Relaxed structures from a DFT study of gaseous SiF(OMe)2; name: fluorodimethoxosilicon

They can include metastable forms and fragments. An ion may have rearranged or come apart. Learned potentials proposed many of the starting structures.

The neutral form of SiF(OMe)2 (2 C, 1 F, 6 H, 2 O and 1 Si atoms, doublet), relaxed in ωB97X-D3(BJ):
12
pbc="F F F"
Si -0.488 -1.009 0.019
F -2.047 -1.341 0.198
C 1.39 -0.333 1.846
O 0.143 -0.935 1.518
H 2.223 -0.925 1.455
H 1.462 -0.297 2.934
H 1.45 0.682 1.444
C -0.853 0.841 -1.939
O -0.305 0.459 -0.683
H -0.587 1.884 -2.113
H -1.942 0.746 -1.932
H -0.444 0.229 -2.748

The cation of SiF(OMe)2 (2 C, 1 F, 6 H, 2 O and 1 Si atoms, charge +1, singlet), relaxed in ωB97X-D3(BJ):
12
pbc="F F F"
Si -0.679 -0.592 0.262
F -2.014 -1.366 0.219
C 1.545 -0.435 1.945
O 0.239 -0.89 1.469
H 2.189 -1.31 1.967
H 1.388 -0.042 2.946
H 1.938 0.329 1.276
C -0.968 0.887 -2.095
O -0.331 0.413 -0.865
H -1.133 1.954 -1.969
H -1.907 0.359 -2.254
H -0.266 0.694 -2.901

The anion of SiF(OMe)2 (2 C, 1 F, 6 H, 2 O and 1 Si atoms, charge -1, singlet), relaxed in ωB97X-D3(BJ):
12
pbc="F F F"
Si 0.512 -1.082 -0.741
F 0.345 -1.737 0.822
C 1.851 0.867 0.623
O 1.837 -0.036 -0.451
H 1.639 0.367 1.578
H 2.847 1.328 0.689
H 1.107 1.664 0.491
C -2.064 -0.29 -0.602
O -0.734 0.127 -0.583
H -2.243 -1.073 -1.359
H -2.716 0.563 -0.839
H -2.381 -0.699 0.371
